Relaxed structures: Hg0.6875Zn0.3125Te/Hg0.375Cd0.625S0.25Te0.75 on CdTe(110)

Each layer is strained to the substrate's lattice, and an alloy is one quasirandom cell.

A superlattice of the two layers (Cd20Hg34S8Te56Zn10), relaxed in r2SCAN:
128
Lattice="9.232 0 0 0 13.056 0 0 0 35.3444" pbc="T T T"
Hg 9.209 6.621 0.906
Te 6.945 4.919 1.043
Te 2.298 11.368 1.04
Hg 4.651 12.974 1.042
Te 2.287 4.957 1.081
Hg 4.642 6.562 1.202
Te 6.948 11.302 1.204
Hg 9.225 13.016 1.243
Te 9.153 8.295 3.207
Te 4.599 1.629 3.305
Hg 2.296 3.312 3.391
Hg 6.925 3.256 3.355
Hg 2.341 9.81 3.389
Zn 6.957 9.783 3.4
Te 0.008 1.597 3.542
Te 4.742 8.255 3.479
Te 6.819 5.094 5.54
Hg 9.229 6.626 5.498
Hg 4.657 12.951 5.545
Te 2.432 5.137 5.567
Zn 4.648 6.671 5.61
Te 7.044 11.372 5.564
Zn 9.213 12.983 5.615
Te 2.207 11.476 5.673
Te 9.224 1.588 7.685
Hg 2.298 3.283 7.728
Hg 6.938 3.279 7.712
Te 0.012 8.405 7.734
Te 4.625 8.363 7.677
Zn 2.316 9.821 7.744
Zn 6.939 9.815 7.743
Te 4.625 1.654 7.761
Te 2.319 11.339 9.909
Te 2.295 4.991 9.993
Te 6.938 4.952 9.99
Hg 4.635 6.628 9.95
Hg 9.215 6.637 9.951
Te 6.922 11.256 9.994
Hg 4.647 12.954 9.975
Hg 9.212 12.97 9.986
Te 4.615 1.624 12.221
Te 9.11 8.298 12.245
Zn 6.919 9.814 12.242
Te 9.227 1.562 12.308
Hg 2.295 3.267 12.256
Hg 6.93 3.274 12.284
Te 4.733 8.253 12.298
Hg 2.313 9.767 12.271
Te 2.422 5.134 14.412
Zn 4.643 6.665 14.427
Te 7.03 11.382 14.415
Zn 9.206 12.986 14.414
Te 6.805 5.073 14.487
Hg 9.209 6.605 14.534
Te 2.197 11.48 14.532
Hg 4.648 12.967 14.476
Te -0.001 1.62 16.463
Te 4.607 8.359 16.491
Hg 2.295 3.328 16.6
Zn 2.31 9.832 16.606
Zn 6.914 9.813 16.587
Te 4.594 1.648 16.706
Hg 6.92 3.261 16.685
Te 0.001 8.411 16.732
Cd 4.604 6.622 18.742
Hg 0.005 12.975 18.707
Te 2.288 11.272 18.826
Te 6.945 11.29 18.799
Te 2.275 4.996 18.896
Te 6.931 5.012 18.925
Hg 4.618 12.921 18.916
Hg 9.213 6.703 18.999
Te 9.163 1.618 20.998
Cd 2.298 3.169 21.092
Te 4.656 8.192 21.077
Cd 2.108 9.512 21.091
Te 4.681 1.618 21.152
Cd 6.937 3.385 21.239
S 9.149 8.163 21.231
Cd 7.081 9.734 21.197
Te 2.254 5.008 23.237
Cd 4.791 6.332 23.203
S 6.979 11.304 23.248
Te 2.28 11.376 23.199
Hg 9.08 12.868 23.188
S 6.994 4.982 23.276
Cd 9.079 6.608 23.317
Cd 4.832 12.755 23.264
Cd 6.926 3.377 25.309
Te 4.671 1.613 25.385
Te 9.182 1.651 25.357
Cd 2.313 3.21 25.404
S 9.168 8.142 25.416
Te 4.626 8.164 25.357
Hg 2.112 9.603 25.377
Hg 7.028 9.696 25.39
Hg 0.018 0 27.634
Te 6.945 4.982 27.645
Hg 9.215 6.681 27.615
Hg 4.622 12.944 27.648
Te 2.271 4.958 27.656
Cd 4.611 6.564 27.659
Te 2.261 11.314 27.652
Te 6.986 11.347 27.674
Te 4.669 1.618 29.911
Te 9.177 1.647 29.926
Cd 2.304 3.209 29.906
S 9.163 8.14 29.872
Te 4.654 8.205 29.93
Cd 2.102 9.533 29.878
Cd 6.929 3.379 29.98
Cd 7.101 9.72 30.005
S 6.989 4.993 32.008
Cd 9.079 6.61 31.974
Te 2.281 11.36 32.017
Cd 4.834 12.736 32.015
Te 2.254 5.013 32.068
Cd 4.785 6.344 32.056
S 6.987 11.293 32.065
Hg 9.091 12.861 32.097
Cd 6.931 3.378 34.023
Te 4.686 1.613 34.116
S 9.147 8.136 34.081
Cd 2.304 3.164 34.206
Te 4.63 8.161 34.227
Hg 2.097 9.552 34.177
Hg 7.035 9.706 34.21
Te 9.161 1.622 34.273
